Relaxed structures from a DFT study of the aqueous equilibrium [Co(NH2OH)(H2O)5]²⁺ ⇌ [Co(NH2OH)(OH)(H2O)4]⁺ + H⁺; ligand, in any protonation state: hydroxylamine

They can include metastable forms and fragments. Learned potentials proposed many of the starting structures.

A dissolved species (1 Co, 13 H, 1 N and 6 O atoms, charge +2, quartet), relaxed in B3LYP-D4 in a continuum of water:
21
pbc="F F F"
Co -0.293 -0.138 -0.189
N 1.729 1.859 0.096
O 0.451 1.696 -0.423
H 1.982 2.858 0.122
H 1.787 1.481 1.058
O 0.551 -0.165 1.81
O -1.034 -0.236 -2.196
O -2.209 0.701 0.361
O -1.167 -2.038 0.151
O 1.575 -1.019 -0.775
H 2.434 1.364 -0.473
H 1.046 -0.961 2.064
H -0.083 -0.014 2.53
H -1.972 0.003 -2.279
H -0.568 0.34 -2.824
H -2.169 1.66 0.51
H -2.601 0.336 1.172
H -2.136 -2.08 0.196
H -0.846 -2.531 0.924
H 1.945 -1.69 -0.179
H 1.577 -1.427 -1.655

A dissolved species (1 Co, 11 H, 1 N and 5 O atoms, charge +2, quartet), relaxed in B3LYP-D4 in a continuum of water:
18
pbc="F F F"
Co -0.491 0 -0.075
N 2.16 -0.933 -0.832
O 0.796 -1.067 -1.058
H 2.336 -0.186 -0.132
H 2.652 -0.69 -1.705
O -1.13 -0.488 1.808
O -1.147 1.867 -0.601
O 1.203 1.01 0.906
O -2.093 -0.912 -1.079
H 2.56 -1.816 -0.478
H -1.65 -1.301 1.92
H -0.533 -0.433 2.572
H -0.571 2.645 -0.512
H -1.623 1.97 -1.442
H 1.324 1.954 0.713
H 1.274 0.931 1.872
H -2.985 -0.668 -0.783
H -2.081 -1.884 -1.093

A dissolved species (1 Co, 13 H, 1 N and 6 O atoms, charge +2, quartet), relaxed in B3LYP-D4 in a continuum of water:
21
pbc="F F F"
Co 0.115 -0.233 -0.163
N -1.442 0.792 0.89
O -1.015 2.075 1.318
H -1.731 0.256 1.716
H -2.276 0.917 0.303
O -0.076 1.09 -1.806
O 1.703 -1.202 -1.21
O -1.148 -1.661 -1.108
O 1.487 1.076 0.818
O 0.213 -1.609 1.462
H -1.715 2.456 1.879
H 0.433 0.86 -2.601
H 0.125 2.023 -1.626
H 2.599 -0.905 -0.985
H 1.725 -2.17 -1.134
H -2.014 -1.818 -0.699
H -1.33 -1.502 -2.049
H 0.949 1.776 1.236
H 2.117 1.536 0.239
H 0.614 -2.47 1.261
H 0.668 -1.289 2.259

A dissolved species (1 Co, 13 H, 1 N and 6 O atoms, charge +2, quartet), relaxed in B3LYP-D4 in a continuum of water:
21
pbc="F F F"
Co -0.351 0.03 -0.045
N 2.38 -0.905 -0.333
O 1.062 -1.34 -0.405
H 2.448 0.096 -0.596
H 2.977 -1.45 -0.971
O 1.002 1.544 -0.788
O -1.727 -1.452 0.678
O -1.878 1.47 0.265
O 0.405 0.574 1.904
O -1.183 -0.268 -2.004
H 2.764 -1.009 0.62
H 0.821 1.879 -1.682
H 1.12 2.33 -0.231
H -1.65 -1.643 1.627
H -1.653 -2.315 0.238
H -2.758 1.124 0.49
H -1.701 2.176 0.907
H 1.003 -0.076 2.307
H -0.288 0.725 2.567
H -2.105 -0.573 -2.02
H -0.689 -0.919 -2.529

A dissolved species (1 Co, 13 H, 1 N and 6 O atoms, charge +2, quartet), relaxed in B3LYP-D4 in a continuum of water:
21
pbc="F F F"
Co -0.021 0.107 0.286
N 0.071 0.264 -1.846
O 0.7 -0.868 -2.425
H -0.868 0.346 -2.253
H 0.596 1.102 -2.125
O 1.61 -1.264 0.145
O 0.031 -0.066 2.407
O 1.287 1.789 0.394
O -1.605 1.512 0.52
O -1.427 -1.473 0.157
H 0.802 -0.702 -3.38
H 1.487 -2.105 0.615
H 1.7 -1.499 -0.798
H -0.207 -0.934 2.772
H -0.517 0.576 2.886
H 2.221 1.602 0.204
H 1.285 2.26 1.244
H -2.497 1.131 0.54
H -1.643 2.229 -0.135
H -1.916 -1.687 0.968
H -1.089 -2.32 -0.177

A dissolved species (1 Co, 13 H, 1 N and 6 O atoms, charge +2, quartet), relaxed in B3LYP-D4 in a continuum of water:
21
pbc="F F F"
Co 0.058 -0.089 -0.343
N 1.061 0.746 2.201
O 1.48 0.56 0.89
H 0.134 1.208 2.228
H 1.733 1.335 2.714
O 0.708 1.332 -1.837
O -1.468 -0.568 -1.743
O 1.341 -1.509 -1.31
O -0.611 -1.557 1.075
O -1.343 1.215 0.67
H -2.242 -1.039 -1.395
H -1.563 -1.571 1.261
H 2.015 -1.904 -0.733
H 1.216 2.071 -1.465
H -2.192 0.824 0.937
H -0.009 1.745 -2.344
H -1.183 -1.074 -2.521
H 1.834 -1.133 -2.057
H -1.57 2.035 0.203
H -0.377 -2.474 0.861
H 0.977 -0.152 2.704

A dissolved species (1 Co, 11 H, 1 N and 5 O atoms, charge +2, quartet), relaxed in B3LYP-D4 in a continuum of water:
18
pbc="F F F"
Co -0.108 -0.18 0.452
N 1.876 0.68 -1.493
O 1.679 0.091 -0.251
H 2.287 0.006 -2.158
H 2.519 1.483 -1.416
O -1.2 1.105 1.616
O -1.278 -1.742 -0.168
O -0.882 0.932 -1.284
O 0.655 -1.14 2.157
H -0.958 -2.645 -0.01
H -1.295 1.793 -1.107
H 1.335 -1.813 1.991
H -1.577 1.918 1.243
H 0.008 -1.565 2.743
H 0.971 1.015 -1.88
H -1.493 0.468 -1.879
H -1.687 -1.744 -1.049
H -0.852 1.338 2.493

A dissolved species (1 Co, 13 H, 1 N and 6 O atoms, charge +2, quartet), relaxed in B3LYP-D4 in a continuum of water:
21
pbc="F F F"
Co -0.243 0.289 -0.026
N 2.392 -0.605 0.643
O 1.471 0.377 0.983
H 1.919 -1.517 0.504
H 3.096 -0.713 1.388
O -1.332 0.618 1.816
O -2.143 0.132 -0.955
O -0.131 -1.877 0.112
O 0.765 0.004 -1.897
O -0.343 2.406 -0.332
H -0.889 2.869 0.325
H 0.508 -0.78 -2.409
H -2.1 0.038 1.944
H -0.308 -2.376 -0.702
H -2.908 0.454 -0.45
H 0.516 2.857 -0.313
H -0.781 0.485 2.605
H -2.394 -0.749 -1.278
H 2.89 -0.374 -0.232
H 0.704 0.748 -2.519
H -0.689 -2.286 0.794

A dissolved species (1 Co, 13 H, 1 N and 6 O atoms, charge +2, quartet), relaxed in B3LYP-D4 in a continuum of water:
21
pbc="F F F"
Co -0.178 -0.138 0.232
N 0.534 0.301 -2.502
O -0.519 -0.172 -1.73
H 1.315 -0.374 -2.534
H 0.223 0.473 -3.47
O 1.781 -0.98 -0.041
O -2.061 0.809 0.645
O -1.113 -2.071 0.452
O 0.816 1.763 -0.007
O 0.151 -0.221 2.332
H 0.906 1.187 -2.116
H 1.902 -1.861 0.348
H 2.525 -0.45 0.288
H -2.763 0.19 0.905
H -2.425 1.304 -0.107
H -1.775 -2.264 -0.232
H -1.571 -2.212 1.296
H 1.681 1.868 0.422
H 0.3 2.545 0.25
H 0.882 0.316 2.678
H -0.614 -0.013 2.893

A dissolved species with 12 outer waters (1 Co, 37 H, 1 N and 18 O atoms, charge +2, quartet), relaxed in B3LYP-D4 in a continuum of water:
57
pbc="F F F"
Co -0.001 0.072 -0.003
N -1.275 1.406 1.104
O -0.592 2.543 1.619
H -1.699 0.908 1.897
H -2.048 1.747 0.521
O 0.173 1.411 -1.673
O 1.231 -1.406 -0.986
O -1.601 -0.944 -0.884
O 1.649 1.107 0.917
O -0.055 -1.344 1.672
H -1.217 3.017 2.242
H 1.002 1.344 -2.208
H 0.105 2.363 -1.4
H 2.173 -1.414 -0.659
H 0.855 -2.275 -0.716
H -2.435 -1.12 -0.386
H -1.818 -0.671 -1.801
H 1.277 1.932 1.278
H 2.384 1.341 0.291
H -0.052 -2.25 1.269
H 0.797 -1.278 2.164
O -2.651 -4.174 0.009
H -3.09 -3.325 0.254
H -2.954 -4.362 -0.893
O 3.738 -1.339 0.008
H 3.504 -1.297 0.957
H 3.903 -0.404 -0.245
O 2.398 1.067 -3.233
H 2.496 1.66 -3.993
H 2.013 0.219 -3.581
O -1.478 0.085 -3.421
H -0.993 0.786 -2.929
H -2.136 0.539 -3.969
O -0.104 3.93 -0.729
H -0.228 3.608 0.192
H 0.72 4.44 -0.712
O -3.652 -1.683 0.719
H -3.329 -1.38 1.607
H -4.578 -1.408 0.651
O -2.324 3.723 3.251
H -2.459 4.663 3.05
H -2.04 3.707 4.179
O -0.005 -3.608 0.184
H -0.957 -3.869 0.07
H 0.462 -4.403 0.481
O 1.055 -1.229 -3.748
H 1.116 -1.396 -2.779
H 0.154 -0.862 -3.857
O 2.498 -0.881 2.569
H 2.323 0 2.166
H 2.824 -0.714 3.466
O 3.674 1.321 -0.832
H 3.312 1.276 -1.751
H 4.359 2.005 -0.838
O -2.394 -0.828 2.957
H -2.532 -1.235 3.825
H -1.5 -1.12 2.654

A dissolved species with 12 outer waters (1 Co, 37 H, 1 N and 18 O atoms, charge +2, quartet), relaxed in B3LYP-D4 in a continuum of water:
57
pbc="F F F"
Co 0.099 0.426 -0.293
N 2.964 -0.098 -0.853
O 1.716 -0.686 -1.05
H 2.895 0.926 -0.984
H 3.649 -0.468 -1.528
O 1.067 2.103 -1.189
O -0.785 -1.349 0.542
O -1.496 1.613 0.518
O 1.127 1.004 1.533
O -1.038 0.091 -2.065
H 3.298 -0.293 0.12
H 1.082 2.111 -2.181
H 0.637 2.937 -0.897
H -0.829 -1.405 1.53
H -0.229 -2.12 0.276
H -2.412 1.461 0.157
H -1.277 2.565 0.378
H 1.905 0.444 1.788
H 0.496 0.977 2.288
H -1.804 -0.508 -1.9
H -0.5 -0.316 -2.778
O -3.939 1.071 -0.454
H -4.625 1.081 0.231
H -3.785 0.115 -0.658
O -3.054 -1.423 -1.028
H -3.444 -2.288 -1.297
H -2.374 -1.602 -0.341
O 1.183 -3.117 -0.134
H 1.553 -2.3 -0.565
H 1.195 -3.821 -0.798
O -0.724 -1.531 3.257
H -0.902 -0.577 3.433
H -1.436 -2.025 3.691
O -0.337 4.064 0.122
H 0.336 4.141 0.846
H -0.636 4.962 -0.085
O 1.592 3.72 1.997
H 2.467 4.008 1.697
H 1.563 2.752 1.816
O 1.047 -0.77 -3.629
H 1.279 -1.57 -4.123
H 1.422 -0.868 -2.712
O -1.072 1.15 3.186
H -1.224 1.895 3.785
H -1.438 1.407 2.306
O 1.738 -2.755 2.572
H 0.903 -2.345 2.884
H 1.543 -3.036 1.651
O 1.276 1.953 -3.891
H 1.208 0.973 -3.973
H 0.514 2.302 -4.377
O 3.231 -0.631 1.894
H 3.95 -0.451 2.518
H 2.765 -1.453 2.215
O -4.229 -3.771 -1.854
H -4.432 -4.387 -1.132
H -3.678 -4.287 -2.464

A dissolved species (1 Co, 12 H, 1 N and 6 O atoms, charge +1, quartet), relaxed in B3LYP-D4 in a continuum of water:
20
pbc="F F F"
Co 0.053 0.168 0.019
N -0.503 -1.881 -0.43
O 0.667 -2.688 -0.357
H -0.9 -2.012 -1.366
H -1.18 -2.278 0.23
O -1.965 0.902 -0.109
O 0.091 0.528 -2.139
O 0.541 2.233 0.523
O 1.927 -0.502 0.052
O -0.297 -0.103 2.151
H 1.369 -1.983 -0.157
H -2.437 0.976 0.736
H -2.565 0.416 -0.699
H 0.333 1.439 -2.373
H 0.746 -0.027 -2.593
H 0.102 2.895 -0.037
H 1.49 2.422 0.437
H 2.38 -0.335 0.891
H 0.203 -0.84 2.539
H -0.055 0.673 2.683

A dissolved species (1 Co, 10 H, 1 N and 5 O atoms, charge +1, quartet), relaxed in B3LYP-D4 in a continuum of water:
17
pbc="F F F"
Co 0.099 0.01 -0.106
N -1.277 -1.535 0.441
O -0.665 -2.388 1.404
H -2.14 -1.183 0.87
H -1.568 -2.132 -0.341
O 1.59 1.547 -0.683
O 1.436 -0.974 0.859
O -0.325 0.052 -2.133
O -0.961 1.578 0.744
H 2.232 -0.525 1.175
H 1.252 2.45 -0.802
H -1.438 1.409 1.574
H 0.264 -2.023 1.443
H 0.351 0.42 -2.727
H 2.3 1.63 -0.027
H -0.646 -0.761 -2.555
H -0.502 2.426 0.862

A dissolved species (1 Co, 12 H, 1 N and 6 O atoms, charge +1, quartet), relaxed in B3LYP-D4 in a continuum of water:
20
pbc="F F F"
Co -0.154 0.031 0.157
N 1.296 -0.494 -1.374
O 1.929 -1.709 -0.988
H 2.038 0.202 -1.498
H 0.89 -0.652 -2.303
O -0.673 1.867 -0.837
O -1.584 0.631 1.695
O -1.766 -0.847 -1.041
O 0.309 -1.701 1.001
O 1.27 1.228 1.296
H 1.437 -1.915 -0.127
H -0.614 1.873 -1.806
H -0.182 2.651 -0.543
H -2.379 1.062 1.34
H -1.917 -0.13 2.197
H -1.57 -0.975 -1.983
H -2.02 -1.726 -0.718
H 0.605 -1.621 1.919
H 2.131 0.797 1.421
H 0.955 1.427 2.192

A dissolved species (1 Co, 10 H, 1 N and 5 O atoms, charge +1, quartet), relaxed in B3LYP-D4 in a continuum of water:
17
pbc="F F F"
Co 0.09 0.09 0.143
N -1.209 -1.576 0.49
O -0.421 -2.73 0.768
H -1.845 -1.453 1.285
H -1.798 -1.813 -0.315
O 1.48 1.788 -0.133
O 1.523 -1.022 0.783
O -0.336 0.292 -1.876
O -1.001 1.489 1.213
H 2.43 -0.826 0.51
H 1.233 2.425 -0.822
H -0.817 2.434 1.082
H 0.502 -2.347 0.8
H 0.239 0.871 -2.403
H 2.371 1.49 -0.376
H -0.472 -0.512 -2.404
H -1.967 1.4 1.254

A dissolved species (1 Co, 12 H, 1 N and 6 O atoms, charge +1, quartet), relaxed in B3LYP-D4 in a continuum of water:
20
pbc="F F F"
Co 0.027 0.233 0.022
N -0.387 -1.835 -0.511
O -1.666 -2.186 0.008
H -0.418 -2.003 -1.522
H 0.284 -2.508 -0.127
O 1.968 0.135 -0.911
O -0.685 0.888 -1.949
O 0.556 2.283 0.514
O 1.024 -0.281 1.889
O -1.81 0.25 0.773
H 2.718 0.062 -0.3
H 2.112 -0.551 -1.582
H -0.447 0.3 -2.684
H -1.654 0.94 -1.977
H 0.275 2.558 1.402
H 0.166 2.939 -0.087
H 0.515 -0.894 2.445
H 1.214 0.479 2.462
H -1.846 0.498 1.708
H -1.945 -1.307 0.429

A dissolved species (1 Co, 12 H, 1 N and 6 O atoms, charge +1, quartet), relaxed in B3LYP-D4 in a continuum of water:
20
pbc="F F F"
Co 0.099 -0.218 0.126
N -1.143 0.42 -1.482
O -1.581 1.729 -1.1
H -1.972 -0.162 -1.647
H -0.669 0.489 -2.389
O -1.633 0.565 1.198
O 1.734 -0.935 -1.025
O 0.724 1.853 -0.02
O -0.642 -2.188 0.393
O 1.281 -0.539 1.881
H -1.416 1.096 1.98
H -1.831 1.222 0.452
H 2.167 -0.28 -1.597
H 2.45 -1.357 -0.524
H 1.451 2.02 -0.639
H -0.143 2.101 -0.501
H -0.049 -2.911 0.134
H -1.492 -2.381 -0.034
H 1.886 0.188 2.1
H 0.78 -0.711 2.695

A dissolved species (1 Co, 12 H, 1 N and 6 O atoms, charge +1, quartet), relaxed in B3LYP-D4 in a continuum of water:
20
pbc="F F F"
Co 0.176 0.2 0.005
N -0.754 -1.628 0.581
O -2.085 -1.534 0.063
H -0.317 -2.473 0.198
H -0.812 -1.782 1.594
O 0.828 2.104 -0.715
O 1.967 -0.579 -0.845
O -1.729 0.913 0.788
O 1.109 0.693 1.845
O -0.934 -0.228 -1.803
H 0.423 2.871 -0.278
H 0.687 2.247 -1.665
H 2.797 -0.159 -0.565
H 2.106 -1.533 -0.729
H -2.189 0.044 0.539
H -2.149 1.607 0.258
H 2.08 0.683 1.856
H 0.833 0.174 2.618
H -1.572 -0.843 -1.295
H -0.465 -0.776 -2.451

A dissolved species (1 Co, 12 H, 1 N and 6 O atoms, charge +1, quartet), relaxed in B3LYP-D4 in a continuum of water:
20
pbc="F F F"
Co 0.152 -0.074 -0.023
N -1.882 0.598 0.327
O -2.035 0.859 1.718
H -2.598 -0.089 0.069
H -2.121 1.465 -0.165
O -0.097 -0.209 -2.155
O -0.625 -2.121 -0.032
O 2.204 -0.675 -0.446
O 0.343 -0.044 1.96
O 0.864 1.96 -0.329
H -0.999 -0.364 -2.477
H 0.234 0.549 -2.663
H -0.936 -2.4 0.845
H 0.036 -2.786 -0.284
H 2.292 -1.481 -0.98
H 2.711 -0.853 0.363
H -1.122 0.579 2.063
H 1.065 0.522 2.267
H 0.691 2.552 0.42
H 1.822 2.013 -0.48

A dissolved species (1 Co, 10 H, 1 N and 5 O atoms, charge +1, quartet), relaxed in B3LYP-D4 in a continuum of water:
17
pbc="F F F"
Co -0.043 0.017 -0.128
N 0.175 -1.449 1.415
O -0.329 -2.697 0.949
H -0.332 -1.229 2.279
H 1.15 -1.613 1.689
O 1.98 0.238 -0.533
O -1.109 -1.276 -1.067
O -0.256 1.462 -1.792
O -0.666 1.583 1.078
H -0.712 -2.448 0.061
H 2.621 0.002 0.157
H 2.292 1.071 -0.923
H -1.249 -1.189 -2.019
H -0.094 2.392 -1.563
H -1.144 1.452 -2.182
H -1.16 2.314 0.672
H -1.124 1.37 1.907

A dissolved species (1 Co, 12 H, 1 N and 6 O atoms, charge +1, quartet), relaxed in B3LYP-D4 in a continuum of water:
20
pbc="F F F"
Co -0.283 0 -0.091
N 1.682 -0.628 0.605
O 2.188 -1.605 -0.298
H 1.678 -1.056 1.537
H 2.37 0.131 0.637
O -0.072 -1.406 -1.474
O -1.219 -1.397 1.319
O -0.397 1.462 1.483
O 0.431 1.602 -1.407
O -2.253 0.697 -0.665
H -2.938 0.009 -0.655
H 1.131 1.309 -2.012
H -0.965 -2.317 1.141
H -0.164 -1.081 -2.381
H -0.369 2.396 1.22
H 0.811 2.36 -0.933
H 1.41 -1.687 -0.942
H -0.974 -1.245 2.246
H 0.219 1.382 2.228
H -2.284 1.072 -1.56

A dissolved species with 12 outer waters (1 Co, 36 H, 1 N and 18 O atoms, charge +1, quartet), relaxed in B3LYP-D4 in a continuum of water:
56
pbc="F F F"
Co 0.479 -0.386 0.255
N 0.247 -2.532 -0.062
O 1.528 -3.088 -0.366
H -0.381 -2.792 -0.828
H -0.096 -3.005 0.783
O -1.649 -0.129 0.401
O 0.267 -0.171 -1.924
O 0.674 1.728 0.691
O 2.488 -0.762 0.027
O 0.657 -0.727 2.384
H 2.125 -2.277 -0.208
H -2.024 0.089 1.288
H -2.014 0.568 -0.211
H 0.68 0.651 -2.285
H 0.747 -0.911 -2.374
H 0.252 2.315 0.015
H 1.613 2.047 0.754
H 2.935 -0.658 0.879
H 0.191 -1.556 2.661
H 0.298 0.006 2.923
O -0.639 -3.068 2.82
H -0.333 -3.644 3.537
H -1.564 -2.807 3.062
O 1.475 -2.35 -3.058
H 1.629 -2.793 -2.193
H 2.36 -2.174 -3.41
O 3.621 1.047 -1.419
H 3.206 0.269 -0.897
H 4.46 0.73 -1.783
O -2.688 0.521 2.858
H -1.91 1.062 3.14
H -3.44 1.13 2.814
O -2.642 1.702 -1.313
H -2.616 1.115 -2.098
H -1.875 2.308 -1.417
O -3.139 -2.142 3.349
H -3.449 -2.284 4.256
H -3.01 -1.168 3.267
O -0.322 1.753 3.232
H 0.02 2.442 3.821
H 0.027 1.946 2.327
O 1.585 2.049 -2.841
H 2.43 1.742 -2.415
H 1.753 2.099 -3.794
O 3.24 2.594 0.787
H 3.307 3.544 0.607
H 3.538 2.148 -0.044
O -0.334 3.244 -1.344
H -0.298 4.211 -1.3
H 0.37 2.966 -1.979
O -2.197 -0.369 -3.128
H -2.128 -0.38 -4.094
H -1.269 -0.32 -2.789
O -2.904 -2.208 -1.052
H -2.774 -1.745 -1.903
H -2.508 -1.58 -0.412
